Relaxed crystal structures

Li3NH(NH2) (Pm), relaxed in r2SCAN+rVV10:
{"group": "Pm", "cell": {"a": 3.671, "b": 3.389, "c": 5.135, "beta": 90.09}, "sites": [["Li", "1a", 0, 0, 0], ["Li", "1a", 0.1596, 0, 0.5632], ["Li", "1b", 0.5064, 0.5, 0.9199], ["N", "1a", 0.4779, 0, 0.2132], ["N", "1b", 0.0286, 0.5, 0.7674], ["H", "1b", 0.8532, 0.5, 0.6106], ["H", "2c", 0.5794, 0.2324, 0.3173]]}

Li4NH (I41/a), relaxed in r2SCAN+rVV10:
{"group": "I4_1/a", "origin": 1, "cell": {"a": 4.82, "c": 9.819}, "sites": [["N", "4a", 0, 0, 0], ["H", "4b", 0, 0, 0.5], ["Li", "16f", 0.2065, 0.1924, 0.1573]]}

LiBeN (P21/c), relaxed in r2SCAN+rVV10:
{"group": "P2_1/c", "cell": {"a": 4.586, "b": 4.41, "c": 4.693, "beta": 96.35}, "sites": [["N", "4e", 0.2182, 0.0461, 0.2093], ["Be", "4e", 0.0661, 0.3125, 0.3911], ["Li", "4e", 0.4495, 0.7567, 0.4812]]}

Li4BeN2 (R-3m), relaxed in r2SCAN+rVV10:
{"group": "R-3m", "cell": {"a": 3.582, "c": 17.349}, "sites": [["Be", "3a", 0, 0, 0], ["N", "6c", 0, 0, 0.088], ["Li", "6c", 0, 0, 0.2042], ["Li", "6c", 0, 0, 0.408]]}

Li3AlN2 (I-42d), relaxed in r2SCAN+rVV10:
{"group": "I-42d", "cell": {"a": 4.754, "c": 9.265}, "sites": [["Al", "4a", 0, 0, 0], ["Li", "4b", 0, 0, 0.5], ["Li", "8c", 0, 0, 0.2654], ["N", "8d", 0.208, 0.25, 0.125]]}

Li2SiN2 (I-42d), relaxed in r2SCAN:
{"group": "I-42d", "cell": {"a": 4.945, "c": 7.387}, "sites": [["Si", "4a", 0, 0, 0], ["N", "8d", 0.169, 0.25, 0.125], ["Li", "8d", 0.568, 0.25, 0.125]]}

Li2GeN2 (I-42d), relaxed in r2SCAN+rVV10:
{"group": "I-42d", "cell": {"a": 5.189, "c": 7.351}, "sites": [["Ge", "4a", 0, 0, 0], ["N", "8d", 0.1909, 0.25, 0.125], ["Li", "8d", 0.5702, 0.25, 0.125]]}

Li2NH (P21/m), relaxed in r2SCAN:
{"group": "P2_1/m", "cell": {"a": 3.423, "b": 3.5, "c": 5.313, "beta": 88.14}, "sites": [["N", "2e", 0.1912, 0.25, 0.2324], ["H", "2e", 0.4428, 0.25, 0.3334], ["Li", "2e", 0.7421, 0.25, 0.0131], ["Li", "2e", 1.0495, 0.25, 0.6311]]}

Li2TiN2 (I-42d), relaxed in r2SCAN+rVV10:
{"group": "I-42d", "cell": {"a": 5.287, "c": 7.498}, "sites": [["Ti", "4a", 0, 0, 0], ["N", "8d", 0.1968, 0.25, 0.125], ["Li", "8d", 0.5668, 0.25, 0.125]]}

Li2SiN2 (P42/nmc), relaxed in r2SCAN+rVV10:
{"group": "P4_2/nmc", "origin": 1, "cell": {"a": 2.997, "c": 9.267}, "sites": [["Si", "2a", 0, 0, 0], ["N", "4d", 0, 0.5, 0.1063], ["Li", "4c", 0, 0, 0.2737]]}

LiBeN (P4/nmm), relaxed in r2SCAN+rVV10:
{"group": "P4/nmm", "origin": 2, "cell": {"a": 3.055, "c": 4.528}, "sites": [["Li", "2a", 0.75, 0.25, 0], ["Be", "2b", 0.75, 0.25, 0.5], ["N", "2c", 0.25, 0.25, 0.2993]]}

Li2SiN2 (I-42d), relaxed in r2SCAN+rVV10:
{"group": "I-42d", "cell": {"a": 4.936, "c": 7.376}, "sites": [["Si", "4a", 0, 0, 0], ["N", "8d", 0.17, 0.25, 0.125], ["Li", "8d", 0.5685, 0.25, 0.125]]}

Li2SiN2 (I-42d), relaxed in r2SCAN:
{"group": "I-42d", "cell": {"a": 4.853, "c": 7.813}, "sites": [["Li", "8c", 0, 0, 0.3253], ["Si", "4a", 0, 0, 0], ["N", "8d", 0.162, 0.25, 0.125]]}

Li2GeN2 (I-42d), relaxed in r2SCAN:
{"group": "I-42d", "cell": {"a": 5.035, "c": 8.055}, "sites": [["Li", "8c", 0, 0, 0.3283], ["Ge", "4a", 0, 0, 0], ["N", "8d", 0.1843, 0.25, 0.125]]}

Li2SiN2 (I-42d), relaxed in r2SCAN+rVV10:
{"group": "I-42d", "cell": {"a": 4.845, "c": 7.786}, "sites": [["Li", "8c", 0, 0, 0.3263], ["Si", "4a", 0, 0, 0], ["N", "8d", 0.1632, 0.25, 0.125]]}
